Relaxed crystal structures

LaI3 (Cmcm), relaxed in HSE06+D3:
{"group": "Cmcm", "cell": {"a": 4.378, "b": 13.537, "c": 9.881}, "sites": [["La", "4c", 0, 0.2437, 0.25], ["I", "4c", 0, 0.5749, 0.25], ["I", "8f", 0, 0.1414, 0.5629]]}

La3RuI3 (P21/m), relaxed in HSE06+D3:
{"group": "P2_1/m", "cell": {"a": 9.193, "b": 4.293, "c": 12.156, "beta": 93.43}, "sites": [["Ru", "2e", 0.1158, 0.25, 0.1342], ["La", "2e", 0.1011, 0.25, 0.895], ["La", "2e", 0.1176, 0.25, 0.3368], ["La", "2e", 0.6736, 0.25, 0.876], ["I", "2e", 0.6088, 0.25, 0.143], ["I", "2e", 0.6209, 0.25, 0.6123], ["I", "2e", 0.1467, 0.25, 0.6199]]}

LaCdI5 (C2/m), relaxed in HSE06+D3:
{"group": "C2/m", "cell": {"a": 13.675, "b": 4.299, "c": 17.206, "beta": 93.75}, "sites": [["La", "4i", 0.7661, 0, 0.1454], ["Cd", "4i", 0.2706, 0, 0.3996], ["I", "4i", 0.4337, 0, 0.1463], ["I", "4i", 0.1442, 0, 0.0348], ["I", "4i", 0.1513, 0, 0.2482], ["I", "4i", 0.8848, 0, 0.3318], ["I", "4i", 0.3713, 0, 0.5518]]}

LaHgI5 (C2/m), relaxed in HSE06+D3:
{"group": "C2/m", "cell": {"a": 13.626, "b": 4.36, "c": 17.117, "beta": 95.26}, "sites": [["La", "4i", 0.7725, 0, 0.1455], ["Hg", "4i", 0.2913, 0, 0.4015], ["I", "4i", 0.4398, 0, 0.1455], ["I", "4i", 0.1458, 0, 0.0358], ["I", "4i", 0.1627, 0, 0.2498], ["I", "4i", 0.8972, 0, 0.3287], ["I", "4i", 0.3709, 0, 0.5558]]}

LaHgI5 (Cm), relaxed in HSE06+D3:
{"group": "Cm", "cell": {"a": 13.603, "b": 4.298, "c": 18.72, "beta": 90.7}, "sites": [["La", "2a", 0.5, 0, 0.134], ["La", "2a", -0.0103, 0, 0.8683], ["Hg", "2a", 0.0184, 0, 0.3772], ["Hg", "2a", 0.0076, 0, 0.6046], ["I", "2a", 0.1698, 0, 0.1471], ["I", "2a", 0.3195, 0, 0.8738], ["I", "2a", 0.8837, 0, 0.0383], ["I", "2a", 0.6024, 0, 0.9752], ["I", "2a", 0.894, 0, 0.2389], ["I", "2a", 0.6017, 0, 0.7744], ["I", "2a", 0.6322, 0, 0.3284], ["I", "2a", 0.8727, 0, 0.4704], ["I", "2a", 0.6263, 0, 0.5597], ["I", "2a", 0.8697, 0, 0.7043]]}

LaCd2I7 (C2/m), relaxed in HSE06+D3:
{"group": "C2/m", "cell": {"a": 13.673, "b": 4.28, "c": 24.436, "beta": 95.59}, "sites": [["La", "4i", 0.7719, 0, 0.1028], ["Cd", "4i", 0.2865, 0, 0.2827], ["Cd", "4i", 0.7594, 0, 0.4265], ["I", "4i", 0.44, 0, 0.1033], ["I", "4i", 0.1458, 0, 0.0245], ["I", "4i", 0.1619, 0, 0.1756], ["I", "4i", 0.899, 0, 0.235], ["I", "4i", 0.649, 0, 0.3176], ["I", "4i", 0.3939, 0, 0.3908], ["I", "4i", 0.8711, 0, 0.536]]}

LaMg2I7 (C2/m), relaxed in HSE06+D3:
{"group": "C2/m", "cell": {"a": 13.697, "b": 4.209, "c": 24.01, "beta": 95.47}, "sites": [["La", "4i", 0.7719, 0, 0.1053], ["Mg", "4i", 0.281, 0, 0.2844], ["Mg", "4i", 0.7596, 0, 0.4276], ["I", "4i", 0.4408, 0, 0.1052], ["I", "4i", 0.1455, 0, 0.0254], ["I", "4i", 0.1606, 0, 0.18], ["I", "4i", 0.8942, 0, 0.2399], ["I", "4i", 0.6505, 0, 0.3202], ["I", "4i", 0.3878, 0, 0.3913], ["I", "4i", 0.8672, 0, 0.5359]]}

LaMg2I7 (C2/m), relaxed in r2SCAN+rVV10:
{"group": "C2/m", "cell": {"a": 14.115, "b": 4.269, "c": 24.455, "beta": 95.4}, "sites": [["La", "4i", 0.7711, 0, 0.1054], ["Mg", "4i", 0.2788, 0, 0.2841], ["Mg", "4i", 0.7591, 0, 0.4277], ["I", "4i", 0.4359, 0, 0.1057], ["I", "4i", 0.1474, 0, 0.0262], ["I", "4i", 0.1609, 0, 0.1796], ["I", "4i", 0.8895, 0, 0.24], ["I", "4i", 0.6523, 0, 0.321], ["I", "4i", 0.3839, 0, 0.3906], ["I", "4i", 0.8646, 0, 0.5352]]}

La3GeI5 (P21/m), relaxed in HSE06+D3:
{"group": "P2_1/m", "cell": {"a": 14.007, "b": 4.313, "c": 11.542, "beta": 101.26}, "sites": [["Ge", "2e", 0.1394, 0.25, 0.1022], ["La", "2e", 0.0022, 0.25, 0.8539], ["La", "2e", 0.7365, 0.25, 0.9843], ["La", "2e", 0.2663, 0.25, 0.3699], ["I", "2e", 0.8989, 0.25, 0.5842], ["I", "2e", 0.5975, 0.25, 0.7374], ["I", "2e", 0.863, 0.25, 0.2482], ["I", "2e", 0.3825, 0.25, 0.9044], ["I", "2e", 0.6384, 0.25, 0.4304]]}

LaMg2I7 (Cmcm), relaxed in HSE06+D3:
{"group": "Cmcm", "cell": {"a": 4.202, "b": 13.756, "c": 24.025}, "sites": [["La", "4c", 0, 0.2881, 0.25], ["Mg", "8f", 0, 0.7711, 0.4291], ["I", "4c", 0, 0.9552, 0.25], ["I", "8f", 0, 0.666, 0.326], ["I", "8f", 0, 0.3896, 0.3836], ["I", "8f", 0, 0.1352, 0.4662]]}

LaMg2I7 (P21/m), relaxed in HSE06+D3:
{"group": "P2_1/m", "cell": {"a": 8.286, "b": 4.212, "c": 24.105, "beta": 123.79}, "sites": [["La", "2e", 0.0067, 0.25, 0.1074], ["Mg", "2e", 0.9734, 0.25, 0.7128], ["Mg", "2e", 0.0152, 0.25, 0.431], ["I", "2e", 0.6619, 0.25, 0.8353], ["I", "2e", 0.2234, 0.25, 0.0137], ["I", "2e", 0.2305, 0.25, 0.8597], ["I", "2e", 0.2455, 0.25, 0.2783], ["I", "2e", 0.7873, 0.25, 0.2888], ["I", "2e", 0.742, 0.25, 0.5698], ["I", "2e", 0.237, 0.25, 0.573]]}
